Relaxed surfaces of Cu2CdSnSe4 (I-42m)

Miller indices refer to the conventional cell with roughly a = 5.8 Å, c = 11.4 Å. A slab's termination, or an adsorbate's site, needn't be the most stable one. Unless it was free, the lattice is the bulk crystal's, which may come from another functional.

A (001) slab with CO added as an adsorbate (1 C, 2 Cd, 4 Cu, 1 O, 8 Se and 2 Sn atoms), relaxed in r2SCAN+rVV10 with the first 11 atoms held:
18
Lattice="5.8243 0 0 0 5.8243 0 0 0 25.7827" pbc="T T F"
Cu 0 2.912 7.127
Se 1.643 1.386 7.151
Se 4.182 4.439 7.151
Cd 0 0 8.743
Sn 2.912 2.912 8.794
Se 4.344 1.488 10.395
Se 1.48 4.337 10.395
Cu 2.912 0 11.634
Cu 0 2.912 11.648
Se 1.432 1.425 12.888
Se 4.392 4.4 12.888
Sn 0.013 0.004 14.479
Cd 2.909 2.899 14.52
Se 4.426 1.405 16.093
Se 1.287 4.313 16.104
Cu 3.317 5.251 16.784
C 4.155 4.352 18.141
O 4.625 3.871 19.053

A (001) slab (2 Cd, 4 Cu, 8 Se and 2 Sn atoms), relaxed in r2SCAN+rVV10 with the first 11 atoms held:
16
Lattice="5.8243 0 0 0 5.8243 0 0 0 25.7827" pbc="T T F"
Cu 0 2.912 7.127
Se 1.643 1.386 7.151
Se 4.182 4.439 7.151
Cd 0 0 8.743
Sn 2.912 2.912 8.794
Se 4.344 1.488 10.395
Se 1.48 4.337 10.395
Cu 2.912 0 11.634
Cu 0 2.912 11.648
Se 1.432 1.425 12.888
Se 4.392 4.4 12.888
Cd 2.914 2.914 14.538
Sn 0.003 5.823 14.488
Se 4.546 1.516 16.13
Se 1.26 4.29 16.133
Cu 2.915 5.801 16.153
